Relaxed structures from a DFT study of NH on Se's site in free-standing monolayer InSe

They can include metastable forms and reference structures, such as a clean host or a free molecule. Learned potentials proposed many of the starting structures, and made any amorphous part.

A slab (HIn72NSe71, charge +2), relaxed in r2SCAN+rVV10:
145
Lattice="24.0428 0 0 -12.0214 20.8217 0 0 0 21" pbc="T T F"
Se 0.168 2.219 7.731
Se 19.872 2.221 7.803
Se 4.062 2.304 7.785
Se 2.046 5.831 7.757
Se -2.004 5.975 7.803
Se -9.98 19.625 7.784
Se 9.999 19.606 7.755
Se -5.986 19.652 7.847
Se 8.035 2.313 7.878
Se 12.023 2.314 7.898
Se 16.017 2.317 7.9
Se 6.033 5.786 7.879
Se 10.025 5.784 7.901
Se 14.017 5.786 7.909
Se 18.004 5.802 7.864
Se -4.014 9.265 7.901
Se 0.01 9.284 7.861
Se 4.025 9.269 7.882
Se 8.024 9.255 7.9
Se 12.024 9.254 7.911
Se 16.025 9.263 7.909
Se -6.009 12.725 7.898
Se -2.001 12.727 7.883
Se 2.009 12.737 7.875
Se 6.017 12.722 7.896
Se 10.023 12.718 7.899
Se 14.03 12.72 7.902
Se -8.002 16.179 7.878
Se -3.996 16.188 7.878
Se 0.003 16.194 7.885
Se 4 16.186 7.875
Se 8.011 16.174 7.881
Se 12.032 16.176 7.878
Se 5.991 19.643 7.86
Se -1.991 19.661 7.878
Se 2.004 19.664 7.883
In -1.995 3.467 8.007
In 2.139 3.55 9.038
In 12.021 20.667 9.036
In 6.036 3.464 9.137
In 0.125 6.991 9.11
In 4.043 6.959 9.133
In -9.998 17.335 9.136
In -5.997 17.347 9.146
In 5.999 17.318 9.15
In 10.021 17.314 9.132
In 8.034 20.69 9.109
In -7.994 20.812 9.083
In -3.995 20.815 9.146
In 10.022 3.473 9.179
In 13.999 3.475 9.186
In 17.953 3.531 9.168
In 8.031 6.947 9.176
In 12.01 6.948 9.191
In 15.989 6.965 9.184
In 19.945 6.981 9.168
In -1.995 10.432 9.161
In 2.028 10.44 9.151
In 6.03 10.417 9.178
In 10.021 10.411 9.187
In 14.014 10.419 9.191
In 18.016 10.434 9.187
In -8.013 13.879 9.18
In -4.002 13.887 9.169
In 0.005 13.886 9.163
In 4.012 13.88 9.166
In 8.02 13.864 9.177
In 12.025 13.866 9.176
In 2.003 17.347 9.162
In -1.999 17.351 9.161
In -0.001 20.817 9.168
In 3.995 20.806 9.159
H -0.235 2.454 10.975
In 0.006 0.068 11.813
In 1.95 3.434 11.815
In 5.97 3.463 11.928
In 17.995 3.528 11.95
In 4.008 6.909 11.93
In 19.969 6.946 11.95
In 0.097 6.977 11.89
In -1.994 10.424 11.942
In 2.024 10.428 11.938
In 2.005 17.349 11.95
In 6.008 17.328 11.937
In -10.031 17.392 11.928
In -6.008 17.356 11.932
In -2.004 17.354 11.948
In 10.047 17.369 11.928
In 8.033 20.721 11.889
In -8.005 20.818 11.869
In -4.008 20.819 11.932
In 4.002 20.81 11.941
N -0.061 2.351 11.984
In 10 3.47 11.967
In 14.008 3.473 11.974
In 8.016 6.941 11.963
In 12.006 6.946 11.978
In 15.996 6.961 11.977
In -6.02 10.426 11.975
In 6.017 10.404 11.965
In 10.016 10.414 11.976
In 14.014 10.424 11.979
In -8.022 13.9 11.967
In -4.005 13.889 11.955
In 0.005 13.884 11.95
In 4.013 13.88 11.953
In 8.025 13.881 11.965
In 12.023 13.882 11.963
In -0.004 20.818 11.954
In -1.791 3.349 12.69
Se 20.032 2.239 13.2
Se 3.891 2.304 13.157
Se 7.966 2.31 13.212
Se 12.013 2.308 13.24
Se 16.059 2.309 13.223
Se 1.966 5.68 13.185
Se -1.94 5.826 13.201
Se 5.991 5.764 13.216
Se 10.006 5.778 13.25
Se -3.986 9.232 13.224
Se 0.012 9.236 13.203
Se 3.992 9.215 13.211
Se 8.01 9.247 13.248
Se -6.009 12.737 13.241
Se -2 12.718 13.229
Se 2.007 12.72 13.23
Se 6.013 12.725 13.234
Se 10.023 12.734 13.248
Se 14.026 12.74 13.25
Se -8.034 16.241 13.212
Se -4.014 16.204 13.225
Se 0.001 16.196 13.225
Se 4.014 16.196 13.23
Se 8.042 16.23 13.21
Se 12.029 16.225 13.215
Se -6.038 19.683 13.193
Se -2.013 19.669 13.225
Se 2.013 19.668 13.228
Se 6.034 19.666 13.202
Se -10.067 19.774 13.156
Se 10.091 19.752 13.183
Se 14.022 5.781 13.253
Se 18.027 5.788 13.269
Se 12.02 9.257 13.255
Se 16.03 9.26 13.254

A slab (HIn72NSe71, charge +2), relaxed in r2SCAN+rVV10:
145
Lattice="24.0428 0 0 -12.0214 20.8217 0 0 0 21" pbc="T T F"
Se -0.004 2.31 7.558
Se 4.004 2.3 7.739
Se 20.037 2.323 7.737
Se -2.006 5.788 7.698
Se 1.992 5.787 7.738
Se 0.002 9.268 7.726
Se -10.015 19.659 7.698
Se -5.998 19.658 7.728
Se 10.028 19.66 7.737
Se 8.027 2.307 7.798
Se 12.029 2.314 7.77
Se 16.027 2.325 7.791
Se 6.018 5.788 7.836
Se 10.036 5.785 7.801
Se 14.025 5.786 7.773
Se 18.03 5.791 7.766
Se -4.001 9.244 7.788
Se 16.022 9.249 7.804
Se 4.008 9.268 7.796
Se 8.025 9.269 7.8
Se 12.021 9.254 7.778
Se -6.013 12.723 7.832
Se -1.993 12.728 7.776
Se 2.007 12.732 7.751
Se 6.016 12.73 7.771
Se 10.021 12.723 7.773
Se 14.017 12.721 7.803
Se -8.02 16.204 7.787
Se -3.999 16.201 7.777
Se 0.001 16.195 7.756
Se 3.999 16.185 7.771
Se 8.024 16.186 7.791
Se 12.027 16.188 7.765
Se -1.995 19.663 7.752
Se 1.991 19.662 7.77
Se 5.999 19.657 7.79
In 0.021 0.057 8.94
In 1.941 3.435 8.935
In -1.942 3.459 8.939
In 12.013 0.002 9.045
In 16.007 0.002 9.031
In 20.052 0.008 8.99
In 5.994 3.437 9.025
In 18.051 3.479 9.029
In -3.985 6.912 9.029
In 3.97 6.943 9.025
In -0.024 6.953 8.99
In -1.986 10.408 9.031
In 1.979 10.429 9.03
In -3.983 13.894 9.043
In 0.016 13.89 9.04
In 4.004 13.872 9.045
In 1.996 17.347 9.04
In 6.003 17.331 9.031
In -10.032 17.383 9.03
In -6.005 17.366 9.032
In -1.987 17.359 9.04
In 10.036 17.362 9.029
In -8.016 20.793 8.991
In -4.003 20.791 9.031
In 10.039 3.464 9.055
In 14.017 3.481 9.057
In 16.028 6.925 9.057
In 8.044 6.958 9.054
In 12.043 6.952 9.066
In 6.016 10.431 9.055
In 10.038 10.425 9.066
In 14.013 10.405 9.067
In 18.038 10.388 9.055
In 8.021 13.868 9.057
In 12.008 13.889 9.058
In 16.011 13.897 9.056
In 0.018 0.221 11.726
In -1.803 3.375 11.726
In 1.804 3.356 11.724
In 12.012 0.002 11.831
In 16.014 0.005 11.821
In 20.058 0.012 11.78
In 5.948 3.436 11.819
In 10.026 3.462 11.844
In 14.03 3.479 11.844
In 18.097 3.476 11.819
In -3.96 6.871 11.818
In -0.023 6.944 11.775
In 3.946 6.903 11.819
In 16.038 6.919 11.845
In 8.035 6.953 11.845
In -1.984 10.399 11.819
In 1.978 10.42 11.818
In 6.007 10.42 11.844
In 18.047 10.377 11.847
In -3.985 13.893 11.834
In 0.015 13.887 11.827
In 4.005 13.871 11.831
In 8.025 13.881 11.844
In 12.008 13.9 11.845
In 16.006 13.911 11.848
In 1.998 17.348 11.828
In 6.009 17.336 11.821
In -10.055 17.426 11.819
In -6.012 17.372 11.819
In -1.99 17.361 11.827
In 10.057 17.404 11.819
In -8.024 20.799 11.775
In -4.012 20.794 11.818
In 12.044 6.949 11.852
In 10.036 10.427 11.853
In 14.016 10.407 11.854
N -0.001 2.312 12.417
Se 3.88 2.305 13.009
Se 20.161 2.326 13.016
Se 1.934 5.678 13.011
Se 5.991 5.772 13.032
Se 6.03 19.676 13.038
Se 10.092 19.766 13.017
Se 7.98 2.304 13.061
Se 12.029 2.309 13.118
Se 16.072 2.322 13.071
Se -1.943 5.675 13.052
Se 10.026 5.78 13.105
Se 14.036 5.78 13.134
Se 18.059 5.773 13.104
Se -3.975 9.205 13.074
Se 0.003 9.227 13.098
Se 3.982 9.229 13.062
Se 16.032 9.242 13.104
Se 8.015 9.263 13.105
Se 12.021 9.254 13.14
Se -6.009 12.725 13.058
Se -1.991 12.714 13.088
Se 2.004 12.718 13.112
Se 6.011 12.732 13.117
Se 10.02 12.735 13.135
Se 14.016 12.733 13.107
Se -8.041 16.247 13.076
Se -4.01 16.21 13.088
Se 0 16.194 13.11
Se 4.007 16.192 13.094
Se 8.044 16.228 13.072
Se 12.026 16.223 13.106
Se -6.033 19.68 13.097
Se -2.008 19.668 13.112
Se 2.002 19.666 13.095
Se -10.082 19.771 13.053
H -0.002 2.312 13.442

A slab (HIn72NSe71), relaxed in r2SCAN+rVV10:
145
Lattice="24.0428 0 0 -12.0214 20.8217 0 0 0 21" pbc="T T F"
Se 0.001 2.313 7.571
Se 4.014 2.312 7.717
Se 20.031 2.313 7.715
Se -2.005 5.789 7.716
Se 2.006 5.79 7.715
Se 0.001 9.267 7.737
Se -10.014 19.66 7.717
Se -5.999 19.659 7.737
Se 6 19.658 7.735
Se 10.015 19.66 7.715
Se 8.012 2.317 7.77
Se 12.022 2.317 7.778
Se 16.032 2.317 7.769
Se 6.013 5.785 7.761
Se 10.018 5.784 7.781
Se 14.026 5.785 7.78
Se 18.031 5.785 7.759
Se -4.008 9.25 7.769
Se 4.009 9.25 7.77
Se 8.016 9.253 7.781
Se 12.022 9.254 7.785
Se 16.029 9.254 7.78
Se -6.013 12.722 7.778
Se -2.004 12.727 7.765
Se 2.005 12.726 7.765
Se 6.015 12.722 7.778
Se 10.019 12.724 7.78
Se 14.025 12.724 7.78
Se -8.017 16.195 7.77
Se -4.005 16.192 7.766
Se 0 16.194 7.768
Se 4.006 16.192 7.765
Se 8.019 16.195 7.769
Se 12.022 16.192 7.759
Se -2.001 19.665 7.765
Se 2.001 19.665 7.764
In 0 0.05 8.938
In -1.96 3.445 8.938
In 1.961 3.446 8.936
In 4.01 -0.001 8.992
In 12.022 -0.001 9.044
In 20.034 -0.001 8.99
In 5.993 3.467 9.029
In 18.052 3.467 9.026
In -3.995 6.926 9.027
In 0 6.943 8.991
In 3.996 6.926 9.028
In 16.035 6.937 9.049
In -1.998 10.409 9.032
In 2 10.409 9.032
In -4.006 13.881 9.045
In 0.001 13.88 9.042
In 4.007 13.881 9.044
In 12.022 13.887 9.049
In -10.024 17.368 9.027
In -6.009 17.357 9.033
In -2.004 17.352 9.042
In 2.005 17.352 9.041
In 6.011 17.356 9.031
In 10.026 17.368 9.026
In -4.011 20.819 9.033
In 4.012 20.818 9.03
In 10.014 3.469 9.053
In 14.03 3.469 9.051
In 8.009 6.937 9.051
In 12.022 6.939 9.057
In -6.007 10.407 9.052
In 6.008 10.407 9.052
In 10.017 10.411 9.057
In 14.027 10.411 9.056
In -8.015 13.886 9.052
In 8.016 13.885 9.051
In 0.001 0.218 11.722
In -1.814 3.361 11.722
In 1.815 3.362 11.72
In 4.002 0.004 11.776
In 8.002 0 11.818
In 12.022 0.001 11.829
In 16.042 0 11.815
In 20.042 0.004 11.774
In 5.946 3.466 11.815
In 10.001 3.467 11.838
In 14.044 3.467 11.836
In 18.098 3.466 11.812
In -3.97 6.886 11.813
In 0.001 6.933 11.775
In 3.971 6.886 11.814
In 8.001 6.932 11.836
In 12.022 6.936 11.842
In 16.043 6.932 11.834
In -5.998 10.397 11.837
In -1.996 10.4 11.817
In 1.998 10.4 11.817
In 6 10.397 11.838
In 10.015 10.413 11.842
In 14.029 10.413 11.842
In -8.02 13.898 11.837
In -4.007 13.881 11.829
In 0.001 13.877 11.827
In 4.009 13.881 11.828
In 8.021 13.898 11.837
In 12.022 13.897 11.835
In -10.046 17.41 11.813
In -6.016 17.363 11.818
In -2.006 17.353 11.827
In 2.008 17.353 11.826
In 6.018 17.362 11.816
In 10.048 17.41 11.812
N 0.001 2.314 12.406
Se 3.885 2.318 13.031
Se 20.158 2.318 13.03
Se -1.946 5.676 13.03
Se 1.947 5.676 13.031
Se -10.082 19.768 13.03
Se 10.083 19.768 13.029
Se 7.968 2.316 13.087
Se 12.023 2.315 13.102
Se 16.077 2.316 13.085
Se 5.988 5.77 13.101
Se 10.01 5.781 13.112
Se 14.035 5.781 13.111
Se 18.057 5.77 13.099
Se -3.985 9.212 13.086
Se 0.001 9.227 13.087
Se 3.986 9.212 13.086
Se 8.009 9.248 13.112
Se 16.036 9.247 13.111
Se 12.022 9.254 13.114
Se -6.012 12.723 13.102
Se -2.003 12.714 13.098
Se 2.005 12.714 13.098
Se 6.013 12.724 13.102
Se 10.021 12.733 13.111
Se 14.024 12.733 13.111
Se -8.039 16.234 13.086
Se -4.016 16.2 13.098
Se 0.001 16.195 13.099
Se 4.018 16.2 13.097
Se 8.041 16.235 13.085
Se 12.022 16.222 13.1
Se -6.033 19.679 13.088
Se -2.012 19.671 13.098
Se 2.014 19.671 13.097
Se 6.035 19.678 13.086
H 0.001 2.314 13.429

A slab (HIn72NSe71), relaxed in r2SCAN+rVV10:
145
Lattice="24.0428 0 0 -12.0214 20.8217 0 0 0 21" pbc="T T F"
Se 4.043 2.304 7.777
Se 20.007 2.304 7.779
Se -2.008 5.815 7.777
Se 2.016 5.815 7.777
Se -9.992 19.64 7.775
Se 9.999 19.64 7.774
Se -5.997 19.658 7.85
Se 6.004 19.658 7.849
Se 0.005 2.312 7.861
Se 8.026 2.317 7.872
Se 12.025 2.317 7.882
Se 16.024 2.317 7.87
Se 6.015 5.784 7.88
Se 10.023 5.785 7.889
Se 14.028 5.785 7.889
Se 18.035 5.783 7.877
Se -4.011 9.257 7.873
Se 0.003 9.264 7.853
Se 4.018 9.257 7.875
Se 8.02 9.252 7.89
Se 12.025 9.253 7.896
Se 16.029 9.252 7.89
Se -6.011 12.72 7.883
Se -2.001 12.726 7.867
Se 2.009 12.726 7.867
Se 6.019 12.72 7.884
Se 10.023 12.72 7.888
Se 14.027 12.72 7.888
Se -8.011 16.184 7.872
Se -4 16.189 7.865
Se 0.004 16.192 7.869
Se 4.008 16.189 7.865
Se 8.018 16.184 7.872
Se 12.024 16.191 7.878
Se -1.996 19.662 7.864
Se 2.003 19.662 7.865
In 3.996 0.005 9.079
In 20.053 0.004 9.078
In 2.064 3.503 9.056
In 5.998 3.453 9.127
In 18.05 3.454 9.126
In 21.987 3.502 9.057
In -3.982 6.933 9.127
In 0.004 6.924 9.083
In 3.988 6.933 9.129
In -2 10.411 9.136
In 2.005 10.411 9.137
In -4.003 13.88 9.147
In 0.004 13.879 9.143
In 4.01 13.88 9.147
In -6.005 17.35 9.133
In 2.007 17.35 9.142
In -10.009 17.372 9.126
In -2.001 17.35 9.141
In 6.012 17.351 9.133
In 10.016 17.373 9.126
In -4.003 20.819 9.133
In 0.003 20.819 9.146
In 4.01 20.819 9.133
In 12.024 20.754 9.056
In 10.021 3.47 9.16
In 14.029 3.469 9.159
In 8.015 6.937 9.161
In 12.025 6.939 9.169
In 16.037 6.937 9.16
In -6.007 10.408 9.161
In 6.015 10.408 9.161
In 10.02 10.41 9.169
In 14.029 10.41 9.169
In -8.012 13.88 9.159
In 8.019 13.88 9.16
In 12.025 13.882 9.159
H 0.005 2.312 10.931
In 3.995 0.007 11.871
In 8.013 -0.001 11.916
In 16.041 -0.001 11.916
In 20.059 0.005 11.87
In 0.005 0.088 11.853
In -1.921 3.423 11.852
In 1.931 3.424 11.853
In 5.955 3.453 11.917
In 10.009 3.466 11.945
In 14.045 3.465 11.944
In 18.096 3.454 11.916
In -3.959 6.892 11.918
In 0.006 6.917 11.875
In 3.969 6.892 11.919
In 8.008 6.931 11.945
In 16.047 6.93 11.944
In -5.996 10.397 11.946
In -1.996 10.401 11.92
In 2.005 10.401 11.92
In 6.008 10.397 11.946
In -8.014 13.892 11.944
In -4.001 13.879 11.932
In 0.006 13.875 11.929
In 4.012 13.879 11.932
In 8.025 13.892 11.944
In 12.027 13.892 11.943
In -10.03 17.409 11.916
In -6.009 17.355 11.916
In -2.001 17.351 11.927
In 2.012 17.35 11.927
In 6.02 17.356 11.916
In 10.041 17.411 11.916
In 0.005 20.819 11.931
N 0.006 2.312 11.961
In 12.027 6.934 11.954
In 10.02 10.41 11.955
In 14.034 10.41 11.954
Se 3.92 2.299 13.18
Se 7.979 2.312 13.191
Se 12.027 2.31 13.209
Se 16.074 2.312 13.192
Se 20.132 2.298 13.177
Se -1.943 5.707 13.182
Se 1.953 5.707 13.184
Se 5.987 5.765 13.194
Se 10.014 5.778 13.223
Se 14.04 5.778 13.221
Se 18.066 5.764 13.195
Se -3.983 9.215 13.194
Se 0.004 9.22 13.176
Se 3.992 9.216 13.193
Se 8.012 9.245 13.223
Se 16.041 9.245 13.222
Se 12.027 9.252 13.226
Se -6.005 12.723 13.21
Se -1.998 12.713 13.202
Se 2.008 12.713 13.203
Se 6.016 12.723 13.21
Se 10.025 12.732 13.223
Se 14.028 12.732 13.223
Se -8.03 16.228 13.19
Se -4.01 16.198 13.201
Se 0.005 16.193 13.2
Se 4.02 16.198 13.201
Se 8.041 16.229 13.19
Se 12.026 16.226 13.192
Se -10.049 19.748 13.18
Se -6.033 19.678 13.172
Se -2.007 19.666 13.201
Se 2.018 19.667 13.2
Se 6.043 19.679 13.173
Se 10.059 19.749 13.182

A slab (HIn72NSe71, charge +1, net moment 1 μB), relaxed in r2SCAN+rVV10:
145
Lattice="24.0428 0 0 -12.0214 20.8217 0 0 0 21" pbc="T T F"
Se 4.058 2.303 7.771
Se 2.037 5.826 7.754
Se 0.008 9.291 7.844
Se -9.983 19.627 7.769
Se 5.983 19.64 7.841
Se 9.999 19.616 7.754
Se 0.053 2.284 7.879
Se 8.034 2.314 7.876
Se 12.021 2.314 7.895
Se 16.006 2.308 7.87
Se 19.985 2.279 7.913
Se -1.998 5.846 7.914
Se 6.027 5.785 7.885
Se 10.025 5.785 7.899
Se 14.021 5.783 7.903
Se 18.017 5.793 7.879
Se -4.013 9.277 7.871
Se 4.021 9.267 7.887
Se 8.023 9.255 7.9
Se 12.024 9.253 7.91
Se 16.027 9.259 7.903
Se -6.01 12.725 7.896
Se -2.001 12.731 7.883
Se 2.009 12.735 7.879
Se 6.018 12.721 7.896
Se 10.022 12.717 7.9
Se 14.028 12.718 7.899
Se -8.004 16.178 7.876
Se -3.998 16.189 7.875
Se 0.001 16.194 7.883
Se 4 16.184 7.878
Se 8.011 16.177 7.885
Se 12.028 16.18 7.883
Se -5.992 19.655 7.854
Se -1.995 19.66 7.875
Se 1.999 19.66 7.882
In -2.002 3.47 8.954
In 2.121 3.533 9.049
In 12.027 20.69 9.048
In 4.005 0.001 9.075
In 6.017 3.455 9.129
In 17.97 3.486 9.145
In 4.012 6.944 9.13
In 0.093 6.987 9.094
In 19.991 6.987 9.146
In -1.996 10.421 9.149
In 2.015 10.429 9.148
In -6.002 17.347 9.142
In 6.001 17.334 9.147
In 10.019 17.346 9.129
In -10.002 17.354 9.129
In 8.021 20.718 9.093
In -3.999 20.817 9.143
In 4.002 20.811 9.147
In 10.02 3.472 9.173
In 14.013 3.469 9.174
In 8.024 6.943 9.173
In 12.018 6.942 9.185
In 16.01 6.952 9.175
In -6.015 10.423 9.175
In 6.023 10.413 9.177
In 10.02 10.41 9.185
In 14.022 10.414 9.185
In -8.014 13.879 9.173
In -4.004 13.887 9.164
In 0.005 13.885 9.161
In 4.013 13.878 9.166
In 8.019 13.87 9.176
In 12.024 13.872 9.172
In 2.003 17.346 9.16
In -2.002 17.351 9.158
In -0.003 20.817 9.163
H 0.046 2.288 10.869
In 0.007 0.043 11.835
In 1.971 3.445 11.836
In 4 0.004 11.867
In 8.012 -0.001 11.927
N 0.031 2.297 11.897
In -1.851 3.384 11.927
In 5.966 3.455 11.921
In 18.017 3.488 11.928
In 3.987 6.902 11.925
In 20.013 6.946 11.928
In 0.086 6.977 11.875
In -1.995 10.412 11.934
In 2.012 10.418 11.935
In -4.005 13.887 11.949
In 0.005 13.882 11.947
In 2.005 17.348 11.946
In 6.01 17.342 11.933
In -10.027 17.398 11.921
In -6.01 17.355 11.926
In -2.006 17.353 11.944
In 10.042 17.389 11.923
In 8.026 20.73 11.873
In -0.004 20.818 11.948
In 4.011 20.814 11.932
In 10.004 3.47 11.959
In 14.026 3.467 11.962
In 8.013 6.937 11.958
In 12.016 6.939 11.972
In 16.017 6.948 11.962
In -6.007 10.413 11.963
In 6.014 10.402 11.962
In 10.017 10.412 11.972
In 14.024 10.417 11.972
In -8.02 13.894 11.959
In 4.014 13.878 11.951
In 8.024 13.884 11.961
In 12.024 13.885 11.957
Se 20.125 2.285 13.053
Se -1.934 5.722 13.055
Se 3.917 2.299 13.176
Se 7.974 2.311 13.205
Se 12.019 2.309 13.228
Se 16.059 2.304 13.222
Se 1.965 5.702 13.199
Se 5.989 5.763 13.201
Se 10.01 5.778 13.241
Se 14.031 5.777 13.241
Se 18.047 5.775 13.223
Se -3.984 9.233 13.223
Se 0.007 9.238 13.206
Se 3.991 9.216 13.203
Se 8.011 9.245 13.243
Se 12.024 9.253 13.246
Se 16.037 9.253 13.241
Se -6.008 12.73 13.228
Se -2 12.716 13.217
Se 2.007 12.719 13.223
Se 6.015 12.723 13.231
Se 10.024 12.733 13.242
Se 14.026 12.735 13.241
Se -8.032 16.232 13.204
Se -4.014 16.202 13.22
Se 0 16.196 13.221
Se 4.014 16.196 13.222
Se 8.039 16.229 13.202
Se 12.029 16.224 13.2
Se -6.039 19.682 13.179
Se -2.013 19.668 13.219
Se 2.014 19.668 13.216
Se 6.029 19.668 13.204
Se 10.07 19.74 13.197
Se -10.05 19.751 13.176

A slab (HIn72NSe71, charge +1, net moment 1 μB), relaxed in r2SCAN+rVV10:
145
Lattice="24.0428 0 0 -12.0214 20.8217 0 0 0 21" pbc="T T F"
Se -0.001 2.312 7.561
Se 4.009 2.304 7.737
Se 20.037 2.319 7.724
Se -2.007 5.787 7.705
Se 1.998 5.786 7.738
Se -0.003 9.273 7.735
Se -10.01 19.66 7.714
Se -5.996 19.652 7.735
Se 5.995 19.657 7.743
Se 10.021 19.666 7.741
Se 8.018 2.307 7.784
Se 12.024 2.31 7.764
Se 16.03 2.316 7.763
Se 6.016 5.784 7.79
Se 10.024 5.782 7.766
Se 14.026 5.784 7.758
Se 18.032 5.789 7.754
Se -4.005 9.253 7.763
Se 4.007 9.259 7.779
Se 8.017 9.258 7.763
Se 12.025 9.254 7.758
Se 16.032 9.257 7.762
Se -6.007 12.726 7.772
Se -2.004 12.732 7.762
Se 2.002 12.734 7.76
Se 6.008 12.726 7.76
Se 10.019 12.722 7.766
Se 14.033 12.723 7.77
Se -8.009 16.197 7.772
Se -4.002 16.193 7.763
Se -0.002 16.195 7.765
Se 3.997 16.19 7.754
Se 8.013 16.192 7.778
Se 12.032 16.191 7.78
Se -1.999 19.659 7.764
Se 1.995 19.66 7.754
In 0.018 0.059 8.94
In 1.95 3.435 8.938
In -1.949 3.453 8.939
In 20.025 0.005 8.985
In 5.998 3.454 9.025
In 10.029 3.47 9.041
In 14.025 3.473 9.034
In 18.045 3.473 9.013
In -3.993 6.93 9.017
In 3.99 6.937 9.021
In 8.032 6.95 9.036
In 12.03 6.944 9.036
In 16.029 6.943 9.029
In -0.018 6.954 8.987
In -6.007 10.41 9.038
In -2.003 10.419 9.029
In 1.989 10.423 9.028
In 6.018 10.418 9.04
In 10.026 10.407 9.038
In 14.028 10.406 9.037
In -8.008 13.883 9.044
In -4.003 13.885 9.044
In -0.003 13.886 9.043
In 4.005 13.883 9.039
In 8.012 13.87 9.039
In 12.026 13.869 9.037
In -2.002 17.347 9.046
In 5.993 17.349 9.024
In -10.007 17.373 9.029
In -5.998 17.353 9.037
In 1.999 17.35 9.04
In 10.023 17.361 9.018
In -8.004 20.801 8.998
In -4.006 20.801 9.035
In 0 20.817 9.04
In 3.995 20.818 9.022
In 0.016 0.222 11.726
In -1.81 3.371 11.724
In 1.81 3.358 11.726
In 16.024 -0.001 11.808
In 20.032 0.009 11.773
In 5.952 3.454 11.816
In 10.017 3.468 11.827
In 14.038 3.472 11.82
In 18.089 3.472 11.801
In -3.969 6.892 11.804
In -0.017 6.943 11.771
In 3.966 6.899 11.812
In 8.024 6.945 11.823
In 12.03 6.942 11.821
In 16.037 6.938 11.816
In -5.999 10.4 11.825
In -2.001 10.41 11.814
In 1.987 10.414 11.814
In 6.01 10.409 11.826
In 10.023 10.409 11.824
In 14.03 10.407 11.823
In -8.013 13.894 11.831
In -4.005 13.884 11.83
In -0.002 13.882 11.829
In 4.006 13.882 11.824
In 8.017 13.882 11.825
In 12.025 13.879 11.824
In -2.004 17.349 11.832
In -10.029 17.413 11.818
In -6.006 17.358 11.822
In 2.002 17.352 11.826
In 5.999 17.354 11.811
In 10.044 17.402 11.809
In -8.012 20.809 11.781
In -4.014 20.804 11.821
In 0.001 20.819 11.826
N -0.001 2.316 12.415
Se 3.886 2.313 13.017
Se 20.154 2.325 13.012
Se -1.952 5.68 13.033
Se 1.941 5.682 13.007
Se -10.08 19.767 13.04
Se 10.082 19.767 13.001
Se 7.979 2.312 13.066
Se 12.028 2.315 13.096
Se 16.071 2.318 13.066
Se 5.996 5.775 13.058
Se 10.02 5.783 13.096
Se 14.035 5.783 13.095
Se 18.052 5.775 13.077
Se -3.988 9.214 13.075
Se -0.003 9.232 13.082
Se 3.989 9.224 13.063
Se 16.036 9.248 13.095
Se 8.013 9.254 13.099
Se 12.025 9.253 13.101
Se -6.01 12.721 13.097
Se -2.004 12.716 13.1
Se 2.005 12.719 13.098
Se 6.011 12.725 13.101
Se 10.02 12.727 13.097
Se 14.028 12.726 13.096
Se -8.033 16.229 13.084
Se -4.012 16.197 13.107
Se 0.002 16.195 13.106
Se 4.011 16.196 13.1
Se 8.034 16.227 13.06
Se 12.026 16.214 13.07
Se -6.03 19.673 13.098
Se -2.006 19.668 13.102
Se 2.009 19.668 13.099
Se 6.025 19.676 13.066
H -0.003 2.315 13.439
